Relaxed surfaces of RbBC7 (Ama2)

Miller indices refer to the conventional cell with roughly a = 11.1 Å, b = 5.0 Å, c = 8.7 Å. A slab's termination, or an adsorbate's site, needn't be the most stable one. Unless it was free, the lattice is the bulk crystal's, which may come from another functional.

A (100) slab (4 B, 28 C and 4 Rb atoms), relaxed in r2SCAN+rVV10:
36
Lattice="5.0451 0 0 0 8.736 0 0 0 27.104" pbc="T T F"
Rb 1.356 2.069 8.184
C 1.281 5.105 10.692
C 3.777 5.106 10.702
C 0.005 5.839 10.676
C 2.529 5.803 10.668
C 0.006 7.308 10.687
B 2.53 7.295 10.668
C 1.237 8.038 10.718
C 3.822 8.04 10.712
C 1.255 0.729 10.81
C 3.805 0.73 10.767
C 0.007 1.435 10.824
C 2.53 1.468 10.802
B 0.006 2.93 10.821
C 2.53 2.945 10.793
C 1.299 3.676 10.782
C 3.76 3.676 10.76
Rb 1.057 6.43 13.49
Rb 3.579 2.062 13.614
C 1.283 5.098 16.337
C 3.777 5.097 16.294
C 0.008 5.836 16.302
C 2.53 5.803 16.28
C 0.008 7.313 16.311
B 2.529 7.298 16.283
C 1.238 8.044 16.344
C 3.821 8.044 16.322
C 1.254 0.738 16.402
C 3.803 0.737 16.412
C 0.006 1.435 16.436
C 2.528 1.471 16.428
B 0.008 2.927 16.436
C 2.528 2.94 16.417
C 1.3 3.672 16.392
C 3.759 3.67 16.386
Rb 3.879 6.437 18.92

A (100) slab (2 B, 14 C and 2 Rb atoms), relaxed in r2SCAN+rVV10 with the first 9 atoms held:
18
Lattice="5.0451 0 0 -2.5225 4.368 0 0 0 24.3182" pbc="T T F"
C 3.797 0.734 10.736
C -1.293 3.673 10.748
C 1.248 0.734 10.766
C 0 1.435 10.751
C 2.523 1.47 10.751
B 0 2.928 10.751
C 2.523 2.944 10.751
C 1.293 3.673 10.754
Rb 3.598 2.063 13.552
Rb 1.432 2.074 8.003
C 1.34 0.758 16.318
C 3.89 0.758 16.335
C 0.092 1.457 16.321
C 2.614 1.494 16.339
B 0.093 2.951 16.331
C 2.614 2.967 16.335
C -1.202 3.697 16.321
C 1.386 3.697 16.318
